Relaxed structures: Pm-3m AuZn(100) on Pnma NiSi(111)

8 cells of AuZn(100) on 2 of NiSi(111), with [001] along [1-10]; the film is strained by +0.7% and −4.4% in the plane and +3.9% along its normal. The learned potential PET-MAD placed the film on the substrate, for up to three pairs of terminations. DFT then relaxed up to 6 Å on each side of the interface, with the rest of the substrate held and the rest of the film rigid, and the same atoms of each slab alone.

The strained slab of Pm-3m AuZn(100) alone (32 Au and 32 Zn atoms), relaxed in r2SCAN+rVV10:
64
Lattice="6.0976 0 0 2.4637 12.4527 0 0 0 25.6" pbc="T T F"
Zn 8.22 11.911 6.991
Zn 2.751 9.506 7.168
Zn 2.812 6.931 7.522
Zn 6.346 10.254 7.492
Zn 3.493 0.503 7.569
Au 1.127 1.438 7.649
Zn 6.371 6.619 7.562
Zn 6.344 3.809 7.668
Zn 2.864 3.279 7.901
Au 4.724 8.428 8.43
Au 4.466 5.268 8.607
Au 4.198 11.317 8.655
Au 4.846 2.118 9.05
Au 1.708 5.236 9.308
Au 7.47 8.485 9.263
Au 7.453 11.569 9.584
Zn 0.663 0.82 10.408
Zn 3.261 6.992 10.549
Zn 5.938 6.782 10.568
Zn 5.73 9.98 10.647
Zn 3.252 0.711 10.66
Zn 3.342 3.659 10.676
Zn 6.216 3.733 10.692
Zn 3.083 9.882 10.66
Au 4.875 2.114 12.308
Au 1.776 2.26 12.291
Au 4.652 5.297 12.313
Au 1.636 5.359 12.276
Au 7.576 8.392 12.257
Au 4.329 11.582 12.287
Au 4.568 8.384 12.361
Au 7.433 11.511 12.385
Zn 0.326 0.631 13.903
Zn 3.375 0.631 13.903
Zn 3.229 3.745 13.903
Zn 6.278 3.745 13.903
Zn 3.083 6.858 13.903
Zn 6.131 6.858 13.903
Zn 2.936 9.971 13.903
Zn 5.985 9.971 13.903
Au 1.779 2.187 15.512
Au 4.828 2.187 15.512
Au 1.633 5.3 15.512
Au 4.681 5.3 15.512
Au 4.535 8.413 15.512
Au 7.584 8.413 15.512
Au 4.389 11.526 15.512
Au 7.438 11.526 15.512
Zn 0.324 0.628 17.203
Zn 3.373 0.628 17.203
Zn 3.227 3.741 17.203
Zn 6.276 3.741 17.203
Zn 3.081 6.854 17.203
Zn 6.13 6.854 17.203
Zn 2.934 9.967 17.203
Zn 5.983 9.967 17.203
Au 1.775 2.183 18.688
Au 4.824 2.183 18.688
Au 1.629 5.296 18.688
Au 4.677 5.296 18.688
Au 4.531 8.409 18.688
Au 7.58 8.409 18.688
Au 4.385 11.522 18.688
Au 7.434 11.522 18.688

The interface (32 Au, 40 Ni, 40 Si and 32 Zn atoms), relaxed in r2SCAN+rVV10:
144
Lattice="6.0976 0 0 2.4637 12.4527 0 0 0 38.4" pbc="T T F"
Ni 2.74 0.942 7.221
Ni 7.02 7.168 7.221
Si 4.907 1.406 7.511
Si 3.09 7.633 7.511
Si 6.986 5.046 7.697
Si 5.169 11.272 7.697
Si 3.219 4.424 7.84
Ni 4.796 6.068 7.83
Si 7.499 10.65 7.84
Ni 2.979 12.294 7.83
Ni 5.401 3.553 8.092
Ni 3.584 9.779 8.092
Si 1.106 2.139 8.167
Si 5.387 8.365 8.167
Ni 3.313 2.45 9.028
Ni 7.594 8.677 9.028
Ni 2.422 6.186 9.238
Ni 6.703 12.412 9.238
Si 0.356 0.308 9.989
Si 4.637 6.534 9.989
Ni 6.357 5 10.135
Ni 4.54 11.226 10.135
Si 4.959 3.247 10.347
Si 3.142 9.473 10.347
Si 2.502 4.207 10.351
Si 6.783 10.433 10.351
Ni 1.093 2.459 10.519
Ni 5.373 8.685 10.519
Si 2.802 0.918 10.709
Si 7.083 7.145 10.709
Ni 5.034 1.245 11.463
Ni 3.217 7.471 11.463
Ni 4.192 4.991 11.726
Ni 2.376 11.217 11.726
Si 6.433 5.287 12.434
Si 4.616 11.514 12.434
Ni 2.044 3.76 12.645
Ni 6.324 9.986 12.645
Si 0.635 1.997 12.788
Si 4.292 3 12.847
Si 4.916 8.223 12.788
Si 2.475 9.226 12.847
Ni 2.884 1.237 12.991
Ni 7.164 7.463 12.991
Si 2.776 5.936 13.202
Si 7.056 12.162 13.202
Ni 0.73 0.012 13.916
Ni 5.029 6.239 13.928
Ni 5.995 3.752 14.168
Ni 4.183 9.986 14.169
Si 2.15 4.051 14.916
Si 6.423 10.278 14.951
Ni 3.841 2.503 15.144
Ni 2.046 8.746 15.152
Si 2.421 0.747 15.294
Si 6.082 1.76 15.337
Si 6.713 7.028 15.289
Si 4.289 8.001 15.317
Ni 4.684 0.001 15.52
Ni 2.878 6.23 15.472
Si 4.57 4.687 15.641
Si 2.772 10.927 15.644
Ni 6.823 5.026 16.352
Ni 5.004 11.205 16.442
Ni 1.665 2.525 16.658
Ni 5.94 8.763 16.709
Si 3.857 2.893 17.453
Ni 3.776 7.602 17.55
Si 2.073 9.108 17.47
Ni 5.631 1.405 17.656
Si 1.771 0.517 17.833
Ni 4.572 5.099 17.845
Si 2.351 5.888 17.818
Si 6.039 6.767 17.798
Ni 2.732 11.315 17.834
Si 6.587 12.182 17.888
Si 6.247 3.566 18.062
Si 4.458 9.756 18.284
Ni 2.301 3.828 18.787
Ni 6.674 10.095 18.769
Zn 0.752 2.028 19.947
Zn 3.848 2.001 19.85
Zn 6.764 7.943 19.894
Zn 3.348 7.967 19.908
Zn 6.569 5.276 19.953
Zn 3.731 5.289 20.116
Zn 3.299 11.709 20.129
Zn 6.443 11.805 20.36
Au 4.972 9.715 20.951
Au 8.01 9.835 21.359
Au 2.182 3.672 21.496
Au 2.288 0.735 21.738
Au 5.216 3.734 21.713
Au 5.396 0.854 21.844
Au 2.057 6.709 21.778
Au 5.135 6.782 21.757
Zn 3.381 11.343 23.03
Zn 3.574 8.574 23.069
Zn 6.469 8.567 23.149
Zn 6.34 11.362 23.058
Zn 3.608 5.234 23.329
Zn 6.716 5.221 23.349
Zn 0.81 2.302 23.388
Zn 3.704 2.272 23.379
Au 2.33 0.525 24.813
Au 5.383 0.559 24.793
Au 5.071 6.927 24.826
Au 2.035 7.006 24.773
Au 7.987 10.005 24.817
Au 5.226 3.752 24.942
Au 4.93 9.994 24.902
Au 2.188 3.792 25.012
Zn 0.731 2.206 26.495
Zn 3.78 2.206 26.495
Zn 3.634 5.319 26.495
Zn 6.682 5.319 26.495
Zn 3.487 8.432 26.495
Zn 6.536 8.432 26.495
Zn 3.341 11.546 26.495
Zn 6.39 11.546 26.495
Au 2.33 0.648 28.103
Au 5.379 0.648 28.103
Au 2.184 3.761 28.103
Au 5.232 3.761 28.103
Au 2.037 6.875 28.103
Au 5.086 6.875 28.103
Au 4.94 9.988 28.103
Au 7.989 9.988 28.103
Zn 0.729 2.203 29.794
Zn 3.778 2.203 29.794
Zn 3.632 5.316 29.794
Zn 6.681 5.316 29.794
Zn 3.486 8.429 29.794
Zn 6.534 8.429 29.794
Zn 3.339 11.542 29.794
Zn 6.388 11.542 29.794
Au 2.326 0.644 31.279
Au 5.375 0.644 31.279
Au 2.18 3.757 31.279
Au 5.229 3.757 31.279
Au 2.033 6.87 31.279
Au 5.082 6.87 31.279
Au 4.936 9.984 31.279
Au 7.985 9.984 31.279

The interface (32 Au, 40 Ni, 40 Si and 32 Zn atoms), relaxed in r2SCAN+rVV10:
144
Lattice="6.0976 0 0 2.4637 12.4527 0 0 0 38.4" pbc="T T F"
Si 3.081 2.707 7.22
Si 7.362 8.934 7.22
Si 0.781 0.235 7.4
Ni 4.714 1.145 7.412
Si 1.303 5.717 7.389
Si 5.062 6.461 7.4
Ni 2.897 7.371 7.412
Si 5.584 11.944 7.389
Ni 3.524 4.868 7.661
Ni 7.805 11.094 7.661
Si 5.37 3.432 7.791
Si 3.553 9.659 7.791
Ni 1.428 3.71 8.528
Ni 5.708 9.936 8.528
Ni 2.388 1.226 8.848
Ni 6.668 7.452 8.848
Si 4.646 1.576 9.592
Si 2.829 7.802 9.592
Ni 0.241 0.023 9.76
Ni 4.521 6.249 9.76
Si 3.125 4.47 9.907
Si 6.778 5.456 9.943
Si 7.406 10.696 9.907
Si 4.961 11.682 9.943
Ni 5.377 3.718 10.159
Ni 3.56 9.944 10.159
Si 0.983 2.192 10.305
Si 5.264 8.418 10.305
Ni 3.217 2.489 11.078
Ni 7.498 8.715 11.078
Ni 4.185 0.007 11.313
Ni 2.368 6.234 11.313
Si 0.335 0.31 12.04
Si 4.616 6.536 12.04
Ni 6.324 5.009 12.251
Ni 4.508 11.235 12.251
Si 4.916 3.246 12.395
Si 3.099 9.472 12.395
Si 2.475 4.249 12.454
Si 6.756 10.476 12.454
Ni 1.067 2.486 12.597
Ni 5.347 8.712 12.597
Si 2.776 0.959 12.808
Si 7.056 7.185 12.808
Ni 5.023 1.254 13.521
Ni 3.21 7.498 13.53
Ni 4.181 5.011 13.791
Ni 2.367 11.235 13.799
Si 6.407 5.334 14.532
Si 4.605 11.529 14.559
Ni 1.994 3.774 14.697
Ni 6.326 10.012 14.78
Si 0.602 2.007 14.901
Si 4.241 3.012 14.915
Si 4.911 8.246 14.912
Si 2.468 9.252 14.951
Ni 2.862 1.257 15.069
Ni 7.153 7.48 15.101
Si 2.763 5.95 15.243
Si 7.07 12.206 15.285
Ni 0.771 0.056 16.108
Ni 5.011 6.255 16.08
Ni 5.921 3.783 16.209
Ni 4.15 10.015 16.314
Si 2.082 4.106 16.971
Si 6.381 10.402 17.098
Ni 3.917 2.631 17.172
Ni 1.976 8.862 17.161
Si 2.464 0.966 17.375
Ni 2.668 6.32 17.429
Si 4.125 7.988 17.422
Ni 4.689 0.118 17.491
Si 6.124 1.889 17.522
Si 6.584 7.212 17.487
Si 4.388 4.766 17.794
Si 2.67 10.948 17.852
Ni 6.568 5.113 18.158
Ni 4.849 11.469 18.349
Ni 1.806 2.686 18.685
Ni 5.652 8.92 18.675
Au 0.544 0.67 19.834
Au 3.758 1.122 19.753
Au 3.597 7.274 19.865
Au 6.767 6.977 20.047
Au 3.762 4.064 20.053
Au 3.474 10.219 20.147
Au 6.728 10.741 20.089
Au 6.687 4.124 20.471
Zn 5.27 8.774 21.365
Zn 2.188 2.357 21.45
Zn 4.879 12.034 21.527
Zn 5.293 2.286 21.59
Zn 5.039 5.775 21.645
Zn 1.879 8.787 21.56
Zn 2.296 5.702 21.664
Zn 8.005 11.989 21.891
Au 3.729 3.965 23.123
Au 6.64 7.22 23.236
Au 3.61 7.385 23.198
Au 3.522 10.285 23.15
Au 6.759 4.159 23.312
Au 6.436 10.363 23.259
Au 3.81 0.988 23.362
Au 0.875 1.087 23.378
Zn 2.192 5.699 24.819
Zn 5.121 5.69 24.822
Zn 1.979 8.82 24.843
Zn 2.282 2.635 24.922
Zn 5.305 2.592 24.897
Zn 5.065 8.781 24.901
Zn 4.858 11.862 24.91
Zn 7.972 11.863 24.855
Au 0.828 1.014 26.489
Au 3.877 1.014 26.489
Au 3.73 4.128 26.489
Au 6.779 4.128 26.489
Au 3.584 7.241 26.489
Au 6.633 7.241 26.489
Au 3.438 10.354 26.489
Au 6.487 10.354 26.489
Zn 2.279 2.573 28.1
Zn 5.328 2.573 28.1
Zn 2.133 5.686 28.1
Zn 5.182 5.686 28.1
Zn 1.986 8.799 28.1
Zn 5.035 8.799 28.1
Zn 4.889 11.912 28.1
Zn 7.938 11.912 28.1
Au 0.827 1.015 29.752
Au 3.875 1.015 29.752
Au 3.729 4.128 29.752
Au 6.778 4.128 29.752
Au 3.583 7.241 29.752
Au 6.632 7.241 29.752
Au 3.437 10.355 29.752
Au 6.485 10.355 29.752
Zn 2.277 2.573 31.236
Zn 5.326 2.573 31.236
Zn 2.131 5.686 31.236
Zn 5.179 5.686 31.236
Zn 1.984 8.799 31.236
Zn 5.033 8.799 31.236
Zn 4.887 11.913 31.236
Zn 7.936 11.913 31.236

The strained slab of Pm-3m AuZn(100) alone (32 Au and 32 Zn atoms), relaxed in r2SCAN+rVV10:
64
Lattice="6.0976 0 0 2.4637 12.4527 0 0 0 25.6" pbc="T T F"
Au 0.814 0.905 7.224
Au 3.856 0.999 7.244
Au 3.755 3.951 7.226
Au 6.731 4.203 7.241
Au 3.538 7.447 7.236
Au 3.44 10.399 7.238
Au 6.471 10.507 7.222
Au 6.651 7.188 7.25
Zn 2.233 5.666 8.639
Zn 5.055 5.72 8.645
Zn 5.387 2.524 8.718
Zn 2.188 2.556 8.699
Zn 5.111 8.847 8.703
Zn 1.9 8.882 8.71
Zn 4.877 11.926 8.804
Zn 7.933 11.921 8.82
Au 3.862 1.065 10.432
Au 3.727 4.115 10.394
Au 6.762 4.188 10.384
Au 6.634 7.198 10.379
Au 3.571 7.268 10.389
Au 3.436 10.323 10.432
Au 0.829 1.029 10.464
Au 6.476 10.353 10.468
Zn 2.263 2.612 12.025
Zn 5.332 2.603 12.02
Zn 2.142 5.69 12.008
Zn 5.161 5.696 12.011
Zn 1.974 8.774 12.021
Zn 5.038 8.772 12.024
Zn 4.884 11.918 12.028
Zn 7.933 11.92 12.031
Au 0.822 1.02 13.632
Au 3.87 1.02 13.632
Au 3.724 4.133 13.632
Au 6.773 4.133 13.632
Au 3.578 7.246 13.632
Au 6.627 7.246 13.632
Au 3.432 10.359 13.632
Au 6.48 10.359 13.632
Zn 2.273 2.578 15.242
Zn 5.322 2.578 15.242
Zn 2.127 5.691 15.242
Zn 5.175 5.691 15.242
Zn 1.98 8.804 15.242
Zn 5.029 8.804 15.242
Zn 4.883 11.917 15.242
Zn 7.932 11.917 15.242
Au 0.82 1.02 16.894
Au 3.869 1.02 16.894
Au 3.723 4.133 16.894
Au 6.772 4.133 16.894
Au 3.577 7.247 16.894
Au 6.625 7.247 16.894
Au 3.43 10.36 16.894
Au 6.479 10.36 16.894
Zn 2.271 2.578 18.378
Zn 5.32 2.578 18.378
Zn 2.124 5.691 18.378
Zn 5.173 5.691 18.378
Zn 1.978 8.805 18.378
Zn 5.027 8.805 18.378
Zn 4.881 11.918 18.378
Zn 7.93 11.918 18.378
